Relaxed structures: Bi2TlO4F

In Bi2TlO4F, every Bi atom was replaced by Sc, As, Sb or La. Each began in the structure of Bi2TlO4F, and the atoms and the lattice relaxed within its symmetry.

Bi2TlO4F (C2/m), relaxed in PBEsol:
{"group": "C2/m", "cell": {"a": 10.772, "b": 3.475, "c": 6.752, "beta": 113.82}, "sites": [["Bi", "4i", 0.1926, 0, 0.6986], ["F", "2d", 0, 0.5, 0.5], ["O", "4i", 0.1302, 0.5, 0.9677], ["O", "4i", 0.1824, 0, 0.3308], ["Tl", "2a", 0, 0, 0]]}

Sc2TlO4F (C2/m), unstable to distortion according to a learned potential, relaxed in r2SCAN:
{"group": "C2/m", "cell": {"a": 10.354, "b": 3.137, "c": 6.025, "beta": 110.72}, "sites": [["F", "2d", 0, 0.5, 0.5], ["O", "4i", 0.1422, 0.5, 0.93], ["O", "4i", 0.1818, 0, 0.333], ["Sc", "4i", 0.1933, 0, 0.6972], ["Tl", "2a", 0, 0, 0]]}

As2TlO4F (C2/m), unstable to distortion according to a learned potential, relaxed in r2SCAN (doubtful: it relaxed to a cell whose proportions differ from the given one's by over 8%):
{"group": "C2/m", "cell": {"a": 10.375, "b": 3.617, "c": 5.828, "beta": 107.4}, "sites": [["As", "4i", 0.2075, 0, 0.6819], ["F", "2d", 0, 0.5, 0.5], ["O", "4i", 0.1358, 0.5, 0.0635], ["O", "4i", 0.2242, 0, 0.3688], ["Tl", "2a", 0, 0, 0]]}

Sb2TlO4F (C2/m), unstable to distortion according to a learned potential, relaxed in r2SCAN:
{"group": "C2/m", "cell": {"a": 10.614, "b": 3.523, "c": 6.669, "beta": 111.42}, "sites": [["F", "2d", 0, 0.5, 0.5], ["O", "4i", 0.1358, 0.5, 0.0248], ["O", "4i", 0.1995, 0, 0.3552], ["Sb", "4i", 0.1979, 0, 0.6836], ["Tl", "2a", 0, 0, 0]]}

La2TlO4F (C2/m), relaxed in r2SCAN:
{"group": "C2/m", "cell": {"a": 10.699, "b": 3.537, "c": 6.803, "beta": 113.04}, "sites": [["F", "2d", 0, 0.5, 0.5], ["La", "4i", 0.1861, 0, 0.7007], ["O", "4i", 0.1282, 0.5, 0.9351], ["O", "4i", 0.1689, 0, 0.3221], ["Tl", "2a", 0, 0, 0]]}
